Relaxed structures: HfMnPd6

In HfMnPd6, one Mn atom in 4 was replaced by V, Fe or Co. All runs used one cell of 32 atoms, in which the atoms and the lattice relaxed.

HfMnPd6 (P63/mmc), spin-polarized, relaxed in r2SCAN:
{"group": "P6_3/mmc", "cell": {"a": 5.603, "c": 9.054}, "sites": [["Hf", "2a", 0, 0, 0], ["Mn", "2d", "1/3", "2/3", 0.75], ["Pd", "6g", 0, 0.5, 0], ["Pd", "6h", 0.1679, 0.3357, 0.25]]}

V substituting for Mn in HfMnPd6 (P63/mmc), 1 in 4, spin-polarized, relaxed in PBEsol:
{"group": "P-6m2", "cell": {"a": 5.537, "c": 17.981}, "sites": [["Hf", "2i", "2/3", "1/3", 0.1265], ["Hf", "2i", "2/3", "1/3", 0.3749], ["Mn", "1b", 0, 0, 0.5], ["Mn", "2h", "1/3", "2/3", 0.2512], ["Pd", "3j", 0.0032, 0.5016, 0], ["Pd", "3k", 0.0032, 0.5016, 0.5], ["Pd", "6n", 0.165, 0.3299, 0.1229], ["Pd", "6n", 0.1665, 0.3331, 0.3751], ["Pd", "6n", 0.3285, 0.1643, 0.2494], ["V", "1a", 0, 0, 0]]}

V substituting for Mn in HfMnPd6 (P63/mmc), 1 in 4, spin-polarized, relaxed in r2SCAN:
{"group": "P-6m2", "cell": {"a": 5.591, "c": 18.119}, "sites": [["Hf", "2i", "2/3", "1/3", 0.1259], ["Hf", "2i", "2/3", "1/3", 0.3745], ["Mn", "1b", 0, 0, 0.5], ["Mn", "2h", "1/3", "2/3", 0.2508], ["Pd", "3j", 0.0027, 0.5013, 0], ["Pd", "3k", 0.002, 0.501, 0.5], ["Pd", "6n", 0.1651, 0.3302, 0.1232], ["Pd", "6n", 0.1666, 0.3333, 0.375], ["Pd", "6n", 0.3297, 0.1648, 0.2494], ["V", "1a", 0, 0, 0]]}

Fe substituting for Mn in HfMnPd6 (P63/mmc), 1 in 4, spin-polarized, relaxed in PBEsol:
{"group": "P-6m2", "cell": {"a": 5.541, "c": 17.968}, "sites": [["Fe", "1a", 0, 0, 0], ["Hf", "2i", "2/3", "1/3", 0.1257], ["Hf", "2i", "2/3", "1/3", 0.3752], ["Mn", "1b", 0, 0, 0.5], ["Mn", "2h", "1/3", "2/3", 0.2503], ["Pd", "3j", 0.0027, 0.5013, 0], ["Pd", "3k", 0.0036, 0.5018, 0.5], ["Pd", "6n", 0.166, 0.332, 0.1239], ["Pd", "6n", 0.1666, 0.3332, 0.3749], ["Pd", "6n", 0.3295, 0.1647, 0.2496]]}

Fe substituting for Mn in HfMnPd6 (P63/mmc), 1 in 4, spin-polarized, relaxed in r2SCAN:
{"group": "P-6m2", "cell": {"a": 5.596, "c": 18.095}, "sites": [["Fe", "1a", 0, 0, 0], ["Hf", "2i", "2/3", "1/3", 0.1258], ["Hf", "2i", "2/3", "1/3", 0.3748], ["Mn", "1b", 0, 0, 0.5], ["Mn", "2h", "1/3", "2/3", 0.25], ["Pd", "3j", 0.0013, 0.5007, 0], ["Pd", "3k", 0.0025, 0.5012, 0.5], ["Pd", "6n", 0.1657, 0.3313, 0.1233], ["Pd", "6n", 0.1666, 0.3332, 0.3748], ["Pd", "6n", 0.3303, 0.1651, 0.2494]]}

Co substituting for Mn in HfMnPd6 (P63/mmc), 1 in 4, spin-polarized, relaxed in PBEsol:
{"group": "P-6m2", "cell": {"a": 5.54, "c": 17.95}, "sites": [["Co", "1a", 0, 0, 0], ["Hf", "2i", "2/3", "1/3", 0.1256], ["Hf", "2i", "2/3", "1/3", 0.3752], ["Mn", "1b", 0, 0, 0.5], ["Mn", "2h", "1/3", "2/3", 0.2499], ["Pd", "3j", 0.0023, 0.5011, 0], ["Pd", "3k", 0.0039, 0.5019, 0.5], ["Pd", "6n", 0.1658, 0.3316, 0.1234], ["Pd", "6n", 0.1665, 0.3331, 0.3746], ["Pd", "6n", 0.3295, 0.1648, 0.2493]]}

Co substituting for Mn in HfMnPd6 (P63/mmc), 1 in 4, spin-polarized, relaxed in r2SCAN:
{"group": "P-6m2", "cell": {"a": 5.593, "c": 18.101}, "sites": [["Co", "1a", 0, 0, 0], ["Hf", "2i", "2/3", "1/3", 0.1254], ["Hf", "2i", "2/3", "1/3", 0.375], ["Mn", "1b", 0, 0, 0.5], ["Mn", "2h", "1/3", "2/3", 0.25], ["Pd", "3j", 0.0015, 0.5008, 0], ["Pd", "3k", 0.0026, 0.5013, 0.5], ["Pd", "6n", 0.1656, 0.3313, 0.1235], ["Pd", "6n", 0.1665, 0.333, 0.3747], ["Pd", "6n", 0.3306, 0.1653, 0.2494]]}
